Relaxed structures from a DFT study of antisite disorder in CuAl2 (I4/mcm); long-range order parameter -0.01, where 1 is ordered and 0 random

They can include metastable forms, forms that only their symmetry keeps from distorting, and reference structures, such as a clean host or a free molecule. Many lattices were held, and may come from another functional. Learned potentials proposed many of the starting structures, and made any amorphous part.

A periodic cell (140 Al and 70 Cu atoms), relaxed in PBEsol with the lattice free:
210
Lattice="-12.5082 -5.5517 5.483 -6.0728 11.469 -4.5656 -2.4596 -8.8139 -12.6664" pbc="T T T"
Al -12.07 1.321 -15.117
Cu -6.78 -1.834 -15.007
Cu -9.317 1.578 -14.793
Al -8.886 -2.735 -13.922
Cu -13.091 -0.772 -13.936
Al -10.509 -0.517 -13.888
Al -7.854 -0.055 -13.469
Al -15.571 -1.291 -13.188
Cu -8.971 3.639 -13.199
Al -5.36 -6.548 -13.132
Al -11.718 -2.736 -12.993
Al -7.691 -4.935 -12.607
Cu -14.068 -3.46 -12.636
Al -6.521 -2.273 -12.542
Al -12.405 1.003 -12.286
Al -4.82 -4.2 -12.029
Al -9.755 1.318 -11.962
Al -7.147 -7.999 -11.559
Al -12.082 -5.075 -11.539
Al -5.755 0.815 -11.408
Al -9.727 -3.542 -11.326
Al -13.638 -1.21 -11.261
Al -9.061 5.484 -11.336
Al -18.011 -2.807 -11.213
Al -8.304 -1.044 -11.007
Al -7.669 2.642 -10.961
Al -10.989 -1.081 -10.916
Cu -14.456 1.201 -10.932
Cu -15.577 -2.666 -10.812
Cu -9.411 -8.455 -10.652
Cu -6.265 -5.763 -10.692
Al -16.474 -0.404 -10.748
Al -17.904 -5.62 -10.644
Al -4.624 -7.668 -10.486
Al -14.664 -4.971 -10.47
Cu -14.106 -7.449 -10.254
Al -8.693 -5.99 -10.335
Al -6.991 -3.374 -10.054
Al -20.388 -1.972 -10.07
Al -10.17 3.055 -9.763
Cu -7.255 6.909 -9.563
Al -12.41 -2.952 -9.501
Cu -10.652 -4.803 -9.398
Cu -19.15 -3.99 -9.362
Al -12.497 -9.371 -9.263
Al -16.736 -7.794 -9.299
Al -4.399 -5.246 -9.251
Cu -7.972 4.414 -9.251
Al -9.683 0.418 -9.199
Al -5.528 2.975 -9.089
Al -6.84 -0.141 -8.989
Al -4.182 0.461 -9.021
Cu -9.699 6.344 -9.05
Cu -16.389 -10.302 -8.871
Al -10.446 -7.261 -8.85
Al -4.794 -2.27 -8.949
Al -12.749 0.375 -8.91
Al -14.604 2.593 -8.938
Al -9.369 -2.637 -8.764
Al -12.722 -5.993 -8.702
Al -16.63 -3.798 -8.75
Al -15.051 -1.528 -8.71
Al -7.837 -8.35 -8.614
Cu -12.227 3.672 -8.487
Cu -5.672 5.426 -8.506
Al -12.216 -11.985 -8.262
Cu -2.811 -3.706 -8.291
Al -10.08 -9.992 -8.218
Cu -15.224 -6.04 -8.207
Al -17.369 0.025 -8.153
Cu -17.817 -5.88 -8.103
Al -6.943 -5.668 -8.11
Al -8.097 2.262 -8.058
Al -14.595 -8.644 -7.851
Al -5.259 -7.907 -7.739
Al -18.773 -2.264 -7.689
Al -14.091 -3.908 -7.519
Cu -10.753 -0.935 -7.441
Cu -11.419 -3.643 -7.267
Cu -13.087 -1.702 -7.296
Cu -16.584 2.203 -7.283
Cu -7.779 5.986 -7.3
Al -15.084 -11.575 -7.225
Al -10.846 1.89 -7.184
Al -9.714 4.419 -7.25
Al -9.518 -5.295 -7.041
Cu -5.01 -4.068 -7.004
Al -6.724 -2.14 -7
Al -5.804 1.316 -6.854
Cu -13.466 2.169 -6.871
Al -11.886 -8.092 -6.848
Cu -6.461 3.713 -6.814
Cu -9.347 -7.875 -6.631
Al -4.03 -0.712 -6.623
Al -8.463 -0.018 -6.649
Al -15.094 0.226 -6.59
Al -16.502 -7.127 -6.278
Cu -9.199 -2.64 -6.3
Al -16.323 -2.486 -6.321
Al -13.562 -6.249 -6.076
Al -12.507 4.262 -6.141
Al -5.524 5.959 -6.109
Al -12.878 -10.609 -6.018
Cu -7.348 -4.332 -6.009
Al -12.48 0.215 -5.893
Al -15.15 3.847 -5.877
Cu -7.084 7.959 -5.9
Cu -15.633 -4.844 -5.769
Al -2.978 -3.105 -5.833
Al -9.416 6.884 -5.755
Al -5.609 -6.155 -5.721
Cu -8.956 2.577 -5.667
Al -18.69 -0.589 -5.521
Cu -10.734 -9.603 -5.285
Al -15.117 -9.273 -5.273
Al -11.4 -2.125 -5.158
Cu -6.039 -0.466 -5.188
Cu -11.734 6.258 -5.097
Cu -11.046 -4.732 -5.047
Cu -13.988 -1.468 -4.955
Al -4.578 3.686 -4.945
Al -7.752 4.709 -4.945
Al -13.472 -3.847 -4.793
Al -16.945 1.608 -4.804
Cu -2.478 -0.786 -4.682
Cu -6.655 2.262 -4.714
Cu -10.594 -7.22 -4.552
Al -8.164 -6.239 -4.592
Al -5.489 -2.932 -4.563
Cu -16.412 -0.779 -4.649
Al -10.134 0.662 -4.573
Al -8.122 -1.11 -4.264
Al -4.385 1.089 -4.261
Al -12.853 2.418 -4.329
Al -10.527 4.15 -4.32
Al -5.484 9.431 -4.283
Al -12.815 -8.387 -4.193
Cu -15.073 -6.952 -4.215
Al -8.883 -3.641 -4.026
Cu -14.577 0.687 -3.948
Cu -10.607 8.214 -3.88
Cu -15.579 -2.951 -3.836
Al -14.066 5.523 -3.823
Al -6.308 6.817 -3.775
Al -14.08 -11.329 -3.686
Cu -12.751 -5.898 -3.675
Cu -7.997 8.736 -3.744
Cu -12.221 0.045 -3.393
Cu -2.774 -3.03 -3.275
Al -5.689 -5.264 -3.171
Al -15.231 2.922 -3.171
Cu -4.535 -1.084 -3.079
Al -8.481 2.52 -3.071
Cu -10.275 -1.487 -2.989
Al -8.885 6.269 -3.02
Cu -6.614 0.476 -2.884
Cu -9.928 -5.625 -2.848
Al -16.934 4.947 -2.799
Al -11.489 -3.707 -2.745
Al -13.534 -1.919 -2.55
Al -11.68 6.24 -2.608
Al -0.839 -1.458 -2.547
Al -5.845 2.998 -2.475
Al -2.568 0.487 -2.412
Al -11.108 2.048 -2.422
Al -17.954 2.338 -2.381
Cu -7.698 -2.309 -2.153
Al -15.995 -0.646 -2.206
Al -3.78 4.591 -2.145
Al -11.623 -7.196 -1.963
Cu -14.169 -7.215 -1.942
Cu -5.314 -3.156 -1.927
Al -13.081 -9.575 -1.818
Al -12.933 3.956 -1.839
Cu -10.181 4.286 -1.821
Al -7.935 -4.811 -1.732
Al -8.712 -0.028 -1.695
Al -13.829 1.001 -1.501
Al -13.608 -4.914 -1.444
Al -15.722 -3.389 -1.366
Cu -4.757 0.89 -1.368
Al -15.011 5.726 -1.223
Al -3.322 -1.807 -1.031
Cu -7.715 4.021 -0.954
Al -11.364 -0.161 -0.917
Al -9.745 -2.583 -0.824
Cu -9.353 2.149 -0.769
Al -6.067 -1.102 -0.653
Al -15.831 2.963 -0.596
Al -10.632 -5.076 -0.435
Cu -14.601 -1.324 -0.304
Al -6.98 1.614 -0.268
Al -12.469 -2.718 -0.148
Al -1.422 -0.172 0.003
Cu -11.662 2.629 -0.023
Cu -7.139 -3.394 0.147
Al -12.966 -7.629 0.265
Cu -13.89 4.279 0.417
Cu -8.241 -1.286 0.668
Al -15.888 0.57 0.922
Cu -13.728 1.794 0.932
Cu -10.719 -1.367 1.156
Al -9.36 0.863 1.241
Al -12.961 -4.888 1.292
Al -13.045 -0.53 1.514
Al -9.132 -3.473 1.741
Al -14.73 -2.726 1.763
Al -6.314 -2.049 2.138
Al -11.966 -2.793 2.769
Al -11.602 -5.225 4.112

A periodic cell (140 Al and 70 Cu atoms), relaxed in PBEsol with the lattice free:
210
Lattice="-3.0613 -3.0653 -12.7052 -3.1735 -14.9042 2.4637 -14.7501 2.7578 2.4775" pbc="T T T"
Al -5.252 -3.284 -11.992
Cu -5.561 -5.786 -11.649
Cu -13.392 -1.368 -10.931
Cu -8.997 -8.148 -10.801
Cu -6.313 -8.059 -10.763
Al -7.88 -3.017 -10.805
Al -10.873 -1.864 -10.684
Al -7.765 -5.983 -10.552
Al -3.44 -4.912 -10.45
Al -12.879 -3.957 -10.521
Cu -6.648 -10.607 -10.323
Al -10.124 -4.501 -10.279
Al -13.918 -6.824 -10.129
Al -6.691 -16.004 -9.996
Cu -9.329 -10.717 -9.958
Cu -16.413 -2.683 -9.579
Cu -8.803 -13.27 -9.54
Al -4.531 -9.31 -9.547
Al -5.846 -4.31 -9.464
Al -4.584 -1.976 -9.443
Cu -15.374 -8.545 -9.078
Al -18.46 -4.798 -9.093
Al -6.255 -13.126 -8.97
Al -4.758 -6.749 -8.999
Al -9.398 -15.765 -8.937
Al -11.805 -11.038 -8.935
Al -10.607 -8.592 -8.896
Cu -12.889 -13.416 -8.814
Al -11.771 -5.95 -8.776
Al -14.124 -2.252 -8.757
Cu -7.941 -9.084 -8.722
Cu -8.135 -4.377 -8.59
Al -19.319 -11.857 -8.376
Al -9.379 -2.267 -8.417
Al -16.642 -10.518 -8.287
Cu -17.149 0.054 -8.296
Cu -11.815 -15.648 -8.177
Al -2.433 -2.964 -8.209
Al -16.821 -6.798 -8.053
Al -8.67 -6.752 -8.106
Al -19.163 -9.063 -8.02
Cu -13.064 -7.938 -8.04
Al -11.868 -3.376 -8.043
Al -6.094 -10.631 -7.86
Al -18.66 -14.929 -7.846
Al -10.646 -13.296 -7.698
Al -8.611 -11.473 -7.696
Cu -14.071 -10.305 -7.749
Al -16.245 -4.23 -7.579
Al -5.296 -15.23 -7.499
Cu -6.282 -5.636 -7.392
Al -8.038 -14.258 -7.319
Cu -14.797 -12.659 -7.229
Al -14.133 -5.812 -7.25
Al -6.444 -2.697 -7.201
Cu -4.264 -9.29 -7.07
Cu -10.12 -4.935 -7.138
Cu -15.817 -1.853 -7.065
Al -6.557 -8.044 -6.94
Al -4.231 -4.334 -6.868
Al -17.284 -12.79 -6.849
Cu -11.682 -9.528 -6.826
Al -15.185 -8.366 -6.66
Al -15.721 -14.914 -6.593
Cu -12.432 -11.898 -6.639
Al -12.316 -1.03 -6.632
Al -13.058 -14.447 -6.484
Al -9.189 -9.069 -6.486
Al -11.048 -7.118 -6.481
Cu -6.576 -12.582 -6.447
Al -4.071 -7.008 -6.305
Cu -18.447 -10.687 -6.245
Al -10.242 -15.454 -6.145
Al -13.979 -3.288 -6.096
Al -7.93 -4.623 -5.934
Cu -10.158 -11.243 -5.759
Al -10.386 -2.797 -5.825
Cu -12.252 -4.969 -5.744
Al -4.578 -11.289 -5.592
Al -15.903 -10.847 -5.578
Al -17.722 -8.428 -5.549
Al -3.823 -1.868 -5.454
Cu -13.298 -7.46 -5.412
Al -1.953 -3.909 -5.36
Cu -4.557 -13.836 -5.314
Al -16.671 -5.909 -5.346
Cu -13.586 -10.009 -5.241
Al -7.248 -10.554 -5.053
Al -16.749 -3.026 -5.108
Al -6.723 -15.027 -5.006
Al -17.939 -14.535 -4.911
Cu -11.174 -13.362 -4.926
Cu -5.417 -8.754 -4.878
Cu -6.156 -6.222 -4.913
Al -14.598 -0.882 -4.868
Al -8.645 -13.051 -4.85
Al -13.705 -12.643 -4.662
Al -5.658 -3.734 -4.652
Al -7.905 -2.149 -4.721
Al -10.03 -5.279 -4.6
Al -11.385 -8.846 -4.459
Al -7.894 -7.989 -4.379
Cu -3.72 -5.545 -4.368
Al -10.885 -0.098 -4.438
Cu -17.717 -12.129 -4.336
Cu -15.434 -8.447 -4.29
Cu -12.467 -2.22 -4.316
Al -14.19 -5.518 -4.09
Al -12.332 -15.297 -3.955
Cu -6.161 -12.577 -4.006
Cu -11.827 -11.183 -3.802
Al -3.154 -8.092 -3.826
Al -1.261 -1.845 -3.836
Cu -9.823 -15.15 -3.664
Cu -11.887 -6.459 -3.588
Al -6.423 -0.221 -3.626
Al -9.413 -10.296 -3.528
Cu -17.25 -9.834 -3.471
Al -15.884 -13.366 -3.382
Cu -16.337 -4.659 -3.181
Al -10.241 -2.8 -3.206
Al -14.732 -10.72 -3.11
Al -4.998 -10.387 -3.064
Al -14.623 -2.882 -3.112
Cu -17.166 -7.179 -2.98
Al -7.815 -5.522 -3.019
Al -3.388 -3.521 -2.874
Al -3.889 -0.713 -2.887
Al -13.531 -8.186 -2.846
Cu -7.675 -14.291 -2.67
Al -5.622 -7.493 -2.705
Cu -5.456 -4.976 -2.579
Al -5.123 -14.292 -2.538
Al -10.103 -12.791 -2.471
Al -9.893 -7.663 -2.522
Al -12.422 -4.071 -2.343
Al -6.152 -2.563 -2.252
Al -8.824 -0.801 -2.294
Al -7.536 -11.7 -2.233
Cu -10.192 -5.127 -2.171
Al -18.805 -13.344 -2.02
Al -12.721 -12.529 -1.966
Cu -3.501 -6.337 -1.868
Al -11.666 -0.788 -1.931
Cu -16.94 -11.643 -1.804
Al -11.613 -9.847 -1.654
Cu -15.701 -8.935 -1.677
Al -15.229 -6.355 -1.478
Cu -2.181 -1.82 -1.396
Al -3.675 -8.756 -1.198
Al -8.573 -3.476 -1.169
Al -7.731 -7.534 -1.05
Al -12.184 -6.638 -1.126
Al -4.006 -12.005 -0.858
Al -8.987 -9.895 -0.913
Cu -18.263 -9.665 -0.931
Al -16.208 -3.068 -0.855
Cu -13.586 0.519 -0.949
Al -16.328 -13.923 -0.828
Al -6.157 -9.738 -0.825
Cu -2.179 -4.353 -0.845
Al -6.573 0.084 -0.695
Cu -6.492 -13.235 -0.614
Al -14.802 -11.431 -0.555
Al -13.63 -2.002 -0.615
Cu -6.893 -5.28 -0.482
Al -4.381 -1.585 -0.31
Al -9.237 0.98 -0.292
Al -13.654 -8.848 -0.152
Cu -17.146 -7.507 -0.218
Al -4.533 -4.518 -0.246
Cu -11.011 -13.353 -0.11
Al -13.634 -4.655 0.034
Cu -13.587 -13.51 0.078
Al -10.839 -2.345 0.148
Cu -6.391 -2.832 0.242
Cu -8.414 -1.375 0.185
Al -8.725 -12.394 0.269
Al -2.33 -6.723 0.291
Al -10.433 -5.071 0.289
Al -4.596 -14.417 0.406
Al -10.299 -7.93 0.435
Al -5.261 -7.187 0.45
Cu -16.126 -5.189 0.634
Al -12.221 -11.229 0.717
Al -17.345 -11.989 0.772
Al -16.167 -9.569 0.771
Al -12.068 0.177 0.937
Al -14.815 -0.258 1.136
Al -5.885 -11.772 1.202
Al -4.031 -9.765 1.202
Cu -9.883 -10.203 1.346
Al -7.482 -9.302 1.424
Al -8.062 -6.546 1.373
Cu -14.92 -2.96 1.353
Al -12.732 -6.855 1.517
Al -8.243 -3.788 1.513
Cu -7.344 -13.958 1.806
Al -14.822 -12.281 2.146
Al -16.12 -7.264 2.143
Cu -14.767 2.157 2.142
Cu -10.346 -12.424 2.322
Al -12.803 -2.014 2.381
Cu -8 -11.422 2.512
Al -14.065 -9.341 2.514
Cu -10.299 -6.342 2.496
Al -14.51 -5.157 2.571
Cu -16.929 -10.801 2.929
Al -11.338 -8.674 2.901
Al -12.281 -11.174 3.473

A periodic cell (140 Al and 70 Cu atoms), relaxed in PBEsol with the lattice free:
210
Lattice="11.4447 -5.647 0.112 -3.0855 -9.1396 12.5425 -3.3572 -9.2409 -12.6852" pbc="T T T"
Cu 4.851 -12.994 -10.789
Cu 0.343 -11.066 -10.593
Al -0.935 -8.994 -10.305
Cu 6.067 -15.356 -10.233
Al 2.355 -12.582 -9.83
Cu -0.07 -13.25 -9.458
Al -3.236 -9.455 -9.062
Al 6.476 -12.953 -8.984
Al 1.47 -10.01 -8.736
Al -1.011 -11.108 -8.461
Cu 1.816 -14.431 -8.408
Al 4.029 -13.63 -7.873
Al 5.832 -15.572 -7.634
Cu 3.347 -16.207 -7.508
Al -0.355 -14.939 -7.527
Al 3.632 -10.92 -7.467
Al -1.429 -8.328 -7.47
Cu 8.147 -11.913 -7.437
Cu 1.382 -12.236 -7.334
Cu -3.314 -11.347 -7.346
Cu 2.223 -8.518 -6.963
Al 5.629 -18.028 -6.729
Cu 5.783 -12.176 -6.731
Cu 7.644 -14.227 -6.575
Cu -1.053 -12.417 -6.252
Al 0.347 -10.085 -6.182
Al 0.275 -6.74 -6.216
Cu 4.777 -9.225 -6.092
Al 1.968 -14.594 -5.926
Cu 7.281 -10.102 -5.798
Cu 3.521 -12.619 -5.604
Al -3.332 -12.95 -5.382
Cu 6.669 -16.176 -5.317
Al -2.178 -10.097 -5.308
Cu 3.765 -19.001 -5.208
Cu 2.637 -10.354 -5.18
Al 3.972 -16.352 -5.074
Al 8.505 -12.354 -5.097
Al 5.561 -13.936 -4.982
Al -0.578 -14.678 -4.819
Cu 1.107 -12.315 -4.807
Cu 1.586 -8.087 -4.664
Al 1.909 -5.184 -4.606
Al 5.312 -11.133 -4.536
Cu -0.822 -5.367 -4.269
Al -2.824 -15.947 -3.871
Al 8.792 -9.137 -3.949
Cu 1.501 -16.095 -3.844
Cu 3.349 -14.341 -3.779
Al 3.816 -8.697 -3.793
Al 5.567 -17.985 -3.749
Al -1.156 -12.225 -3.667
Cu 6.343 -9.059 -3.699
Al -0.762 -7.887 -3.686
Al -0.533 -17.605 -3.58
Al 5.434 -6.439 -3.567
Cu -3.579 -11.246 -3.445
Al 2.127 -18.499 -3.293
Al 7.844 -14.294 -3.314
Al 0.844 -10.192 -3.314
Al 4.076 -20.458 -3.207
Cu -3.987 -13.752 -3.088
Al 3.104 -11.792 -3.143
Cu 5.646 -15.494 -2.968
Al 1.193 -13.793 -2.646
Al 8.638 -11.61 -2.566
Al -5.194 -16.042 -2.461
Cu -1.508 -10.059 -2.497
Al 1.779 -6.989 -2.481
Al 0.426 -4.07 -2.504
Al 3.356 -4.79 -2.171
Al 3.468 -16.356 -2.108
Al -1.372 -14.423 -2.061
Al 5.684 -11.209 -1.883
Al 7.719 -6.696 -1.833
Cu -0.469 -6.287 -1.674
Cu -1.859 -16.866 -1.588
Al 4.266 -13.719 -1.595
Al 5.208 -8.401 -1.607
Cu -2.62 -12.303 -1.494
Al 2.66 -9.451 -1.462
Al 10.379 -7.533 -1.52
Al 0.694 -16.253 -1.358
Al 7.72 -9.349 -1.422
Cu -2.243 -7.983 -1.259
Al 6.312 -17.838 -1.177
Cu 7.601 -15.685 -1.162
Cu 6.681 -13.413 -1.193
Cu -0.085 -11.985 -1.246
Al -0.132 -18.717 -1.063
Cu 5.321 -6.005 -1.067
Cu 4.018 -21.509 -0.957
Al 3.73 -18.877 -1.041
Cu -3.478 -14.785 -0.948
Al 0.161 -8.744 -0.945
Al 1.759 -2.277 -0.894
Al 1.6 -20.852 -0.705
Al 2.46 -12.121 -0.426
Cu -2.619 -19.16 -0.275
Al -1.31 -4.262 -0.308
Al 1.297 -5.108 -0.216
Al -3.923 -17.048 -0.142
Al 3.245 -6.983 -0.118
Al -1.742 -10.531 0.032
Al 0.349 -14.013 0.093
Al 7.896 -11.598 0.084
Al 9.201 -5.22 0.079
Al 5.819 -20.232 0.174
Al 5.508 -15.373 0.273
Al 2.797 -15.274 0.317
Al 4.413 -10.131 0.317
Al 6.504 -4.539 0.387
Al 3.832 -3.701 0.44
Cu -0.583 -20.434 0.643
Cu -1.56 -15.624 0.561
Al 1.925 -17.855 0.74
Al -2.372 -13.231 0.713
Al 8.683 -7.86 0.74
Al 6 -7.625 0.839
Al -1.046 -6.882 0.751
Al 5.531 -12.552 0.866
Al -0.035 -1.289 0.93
Al 7.951 -14.344 0.961
Cu 7.39 -16.906 1.078
Cu 3.386 -20.17 1.169
Al 1.9 -9.109 1.181
Al 4.976 -22.605 1.323
Al 4.999 -17.931 1.344
Al 0.419 -11.549 1.259
Al -1.032 -18.049 1.38
Cu 4.645 -5.7 1.625
Cu 1.592 -3.063 1.581
Cu -3.841 -15.369 1.7
Cu -0.048 -4.804 1.912
Cu 1.864 -13.742 1.985
Al 6.453 -10.12 2.011
Al 0.365 -15.738 2.133
Al -0.793 -9.161 2.178
Al 2.192 -5.961 2.15
Al 3.108 -11.728 2.267
Al 9.012 -10.443 2.308
Al 1.249 -19.801 2.465
Al 4.26 -14.184 2.505
Cu 3.988 -9.488 2.63
Cu 6.939 -5.84 2.639
Al 5.341 -20.336 2.833
Cu -1.898 -14.171 2.887
Al -4.225 -12.903 2.929
Al -1.964 -11.492 2.911
Al 7.9 -12.797 2.987
Al 3.452 -16.827 3.102
Al -0.902 -2.708 3.083
Al 6.604 -15.762 3.255
Al 7.82 -8.15 3.346
Al -0.238 -6.788 3.323
Al -2.131 -16.577 3.412
Cu 1.157 -10.489 3.378
Al 4.847 -7.376 3.442
Al 0.238 -12.953 3.648
Al 2.169 -8.08 3.728
Al 5.382 -11.879 3.786
Cu -2.56 -9.37 4.037
Al 1.056 -17.509 4.067
Cu -3.98 -15.138 4.196
Al 0.981 -4.261 4.286
Al 3.258 -19.195 4.448
Al 2.127 -14.741 4.351
Cu 5.857 -9.38 4.357
Cu -0.372 -15.378 4.511
Cu -1.426 -5 4.544
Cu 5.359 -17.63 4.715
Cu 4.539 -15.235 4.703
Al 3.236 -10.349 4.813
Al -0.063 -8.945 4.917
Cu 6.827 -13.724 5.001
Cu -3.505 -11.575 5.032
Al -1.971 -13.455 5.31
Al 7.537 -10.983 5.255
Al -2.201 -7.337 5.368
Al 0.794 -11.322 5.846
Al 6.646 -19.287 6.091
Cu 0.425 -13.683 6.085
Al 4.632 -13.202 6.082
Al 0.276 -6.319 6.092
Cu 5.203 -10.838 6.188
Al 6.289 -15.826 6.365
Al -1.995 -10.017 6.416
Al 2.392 -7.981 6.419
Al 3.663 -16.825 6.579
Al 5.064 -8.349 6.611
Al 0.736 -16.048 6.696
Cu 2.754 -14.55 6.723
Al 2.974 -10.554 7.401
Al 7.354 -13.513 7.488
Al -3.25 -12.047 7.607
Al 9.385 -11.094 7.581
Al 0.433 -9.351 7.651
Cu -1.519 -7.796 7.751
Al 1.62 -12.843 8.111
Al 5.185 -11.989 8.349
Cu 4.621 -14.589 8.364
Al -0.736 -11.591 8.747
Cu 6.617 -15.957 8.764
Al -2.59 -9.549 9.129
Cu 3.57 -10.871 9.722
Al 6.427 -13.8 10.037
Al 3.511 -13.308 10.237
Al -0.225 -9.223 10.244
Al 1.393 -11.499 10.624
Cu -2.75 -8.838 11.587
